Relaxed structures: Pm-3n Nb3Sn(111) on Fm-3m Au(111)

1 cell of Nb3Sn(111) on 7 of Au(111), with [10-1] along [2-31]; the film is strained by +2.8% and +2.8% in the plane and −2.7% along its normal. The learned potential PET-MAD placed the film on the substrate, for up to three pairs of terminations. DFT then relaxed up to 6 Å on each side of the interface, with the rest of the substrate held and the rest of the film rigid, and the same atoms of each slab alone.

The interface (35 Au, 24 Nb and 8 Sn atoms), relaxed in r2SCAN+rVV10:
67
Lattice="-1.4537 7.5535 0 -5.8147 -5.0357 0 0 0 35.84" pbc="T T F"
Au -5.813 -3.36 6.619
Au -4.359 -0.842 6.619
Au -1.452 -0.842 6.619
Au -5.813 1.676 6.619
Au -2.906 1.676 6.619
Au -4.359 4.194 6.619
Au -1.452 4.194 6.619
Au -4.361 -2.522 9.047
Au -5.814 -0.004 9.047
Au -2.907 -0.004 9.047
Au -4.361 2.514 9.047
Au -1.454 2.514 9.047
Au -2.907 5.032 9.047
Au -1.453 7.55 9.047
Au -5.815 -1.679 11.418
Au -2.907 -1.679 11.418
Au -4.361 0.839 11.418
Au -1.454 0.839 11.418
Au -5.815 3.357 11.418
Au -2.907 3.357 11.418
Au -1.454 5.875 11.418
Au -5.78 -3.342 13.796
Au -4.375 -0.864 13.805
Au -1.446 -0.815 13.755
Au -5.798 1.67 13.756
Au -2.909 1.686 13.775
Au -4.388 4.233 13.804
Au -1.475 4.202 13.756
Au -5.846 -0.092 16.145
Au -2.932 -0.058 16.125
Au -7.176 2.547 16.125
Au -1.392 2.532 16.12
Au -4.411 2.577 16.134
Au -2.979 5.112 16.13
Au -4.349 -2.524 17.497
Nb -4.366 0.715 18.319
Nb -1.329 0.894 18.314
Nb -2.998 3.443 18.318
Sn -1.444 5.881 18.916
Nb -6.246 -1.972 19.548
Nb -2.934 -1.14 19.553
Nb -5.328 3.125 19.557
Sn -2.897 1.686 20.564
Nb -5.394 0.154 21.077
Nb -0.325 0.287 21.075
Nb -2.979 4.614 21.078
Sn -4.354 -2.511 21.82
Nb -2.523 -0.293 22.597
Nb -4.802 2.35 22.59
Nb -1.371 3.003 22.592
Sn -1.446 5.885 23.298
Nb -5.834 -3.789 24.041
Nb -4.723 -0.587 24.042
Nb -3.956 4.404 24.042
Sn -2.898 1.687 24.806
Nb -1.831 -1.016 25.603
Nb -5.774 2.113 25.608
Nb -1.091 3.965 25.605
Sn -4.353 -2.511 26.101
Nb -4.325 0.308 27.068
Nb -0.996 1.14 27.067
Nb -3.38 3.613 27.064
Sn -1.448 5.881 27.835
Nb -6.02 -1.841 28.331
Nb -2.941 -1.393 28.334
Nb -5.558 3.26 28.332
Sn -2.906 1.69 29.221

The strained slab of Pm-3n Nb3Sn(111) alone (24 Nb and 8 Sn atoms), relaxed in r2SCAN+rVV10:
32
Lattice="-1.4537 7.5535 0 -5.8147 -5.0357 0 0 0 24" pbc="T T F"
Nb -4.308 0.781 6.548
Nb -1.426 0.93 6.545
Nb -2.999 3.353 6.547
Sn -1.455 5.885 7.007
Nb -6.301 -2.032 7.854
Nb -2.976 -1.066 7.856
Nb -5.256 3.127 7.857
Sn -2.907 1.687 8.845
Nb -5.402 0.18 9.239
Nb -0.355 0.281 9.239
Nb -2.965 4.6 9.241
Sn -4.361 -2.509 10.055
Nb -2.516 -0.307 10.814
Nb -4.829 2.348 10.815
Nb -1.371 3.024 10.812
Sn -1.45 5.884 11.511
Nb -5.838 -3.79 12.254
Nb -4.727 -0.588 12.254
Nb -3.96 4.403 12.254
Sn -2.902 1.686 13.019
Nb -1.835 -1.017 13.815
Nb -5.778 2.112 13.821
Nb -1.094 3.964 13.818
Sn -4.356 -2.512 14.313
Nb -4.329 0.307 15.281
Nb -1 1.139 15.28
Nb -3.383 3.612 15.277
Sn -1.451 5.88 16.048
Nb -6.024 -1.842 16.543
Nb -2.945 -1.394 16.546
Nb -5.561 3.259 16.544
Sn -2.91 1.689 17.434

The interface (35 Au, 24 Nb and 8 Sn atoms), relaxed in r2SCAN+rVV10:
67
Lattice="-1.4537 7.5535 0 -5.8147 -5.0357 0 0 0 35.84" pbc="T T F"
Au -5.813 -3.36 6.87
Au -4.359 -0.842 6.87
Au -1.452 -0.842 6.87
Au -5.813 1.676 6.87
Au -2.906 1.676 6.87
Au -4.359 4.194 6.87
Au -1.452 4.194 6.87
Au -4.361 -2.522 9.298
Au -5.814 -0.004 9.298
Au -2.907 -0.004 9.298
Au -4.361 2.514 9.298
Au -1.454 2.514 9.298
Au -2.907 5.032 9.298
Au -1.453 7.55 9.298
Au -5.815 -1.679 11.669
Au -2.907 -1.679 11.669
Au -4.361 0.839 11.669
Au -1.454 0.839 11.669
Au -5.815 3.357 11.669
Au -2.907 3.357 11.669
Au -1.454 5.875 11.669
Au -4.32 -0.734 14.028
Au -5.914 1.655 14.027
Au -1.369 4.122 14.03
Au -4.351 4.201 13.997
Au -5.832 -3.409 14.058
Au -1.479 -0.788 14.064
Au -2.838 1.687 14.062
Au -4.483 -2.396 16.192
Au -4.406 2.352 16.191
Au -2.716 5.085 16.199
Au -5.797 -0.002 16.575
Au -5.485 -4.632 17.435
Au -2.723 -0.483 17.426
Au -1.966 2.586 17.429
Sn -4.352 4.199 18.259
Nb -5.502 -1.778 18.831
Nb -4.429 1.158 18.836
Nb -1.68 5.648 18.833
Sn -1.447 0.833 19.616
Nb -3.342 -1.397 20.304
Nb -5.834 2.833 20.303
Nb -2.435 3.591 20.304
Sn -5.808 -0.005 21.128
Nb -5.752 -2.907 21.741
Nb -3.327 1.495 21.738
Nb -2.533 6.426 21.737
Sn -4.355 4.189 22.517
Nb -3.92 -0.654 23.245
Nb -6.196 1.951 23.248
Nb -1.499 3.713 23.244
Sn -1.45 0.829 23.979
Nb -4.795 -2.716 24.693
Nb -3.976 2.223 24.692
Nb -2.848 5.499 24.696
Sn -5.81 -0.014 25.466
Nb -2.938 -0.413 26.315
Nb -6.903 2.674 26.313
Nb -1.779 2.736 26.314
Sn -4.358 4.184 26.669
Nb -5.323 -1.925 27.746
Nb -4.397 1.367 27.742
Nb -1.9 5.556 27.748
Sn -1.453 0.826 28.657
Nb -3.073 -1.635 28.902
Nb -5.777 3.166 28.903
Nb -2.767 3.466 28.903

The strained slab of Pm-3n Nb3Sn(111) alone (24 Nb and 8 Sn atoms), relaxed in r2SCAN+rVV10:
32
Lattice="-1.4537 7.5535 0 -5.8147 -5.0357 0 0 0 24" pbc="T T F"
Sn -4.355 4.195 6.713
Nb -5.616 -1.742 7.476
Nb -4.385 1.028 7.48
Nb -1.575 5.752 7.477
Sn -1.442 0.838 8.026
Nb -3.396 -1.424 8.799
Nb -5.777 2.788 8.794
Nb -2.418 3.664 8.792
Sn -5.801 -0.004 9.74
Nb -5.74 -2.909 10.239
Nb -3.316 1.504 10.233
Nb -2.532 6.434 10.234
Sn -4.347 4.191 11.029
Nb -3.887 -0.658 11.77
Nb -6.194 1.977 11.775
Nb -1.509 3.696 11.769
Sn -1.443 0.833 12.485
Nb -4.788 -2.712 13.2
Nb -3.969 2.227 13.199
Nb -2.841 5.503 13.203
Sn -5.803 -0.01 13.973
Nb -2.931 -0.409 14.821
Nb -6.897 2.678 14.82
Nb -1.772 2.74 14.82
Sn -4.352 4.188 15.175
Nb -4.391 1.371 16.249
Nb -5.317 -1.921 16.253
Nb -1.894 5.56 16.254
Sn -1.446 0.83 17.163
Nb -3.066 -1.631 17.409
Nb -5.77 3.17 17.41
Nb -2.76 3.47 17.41
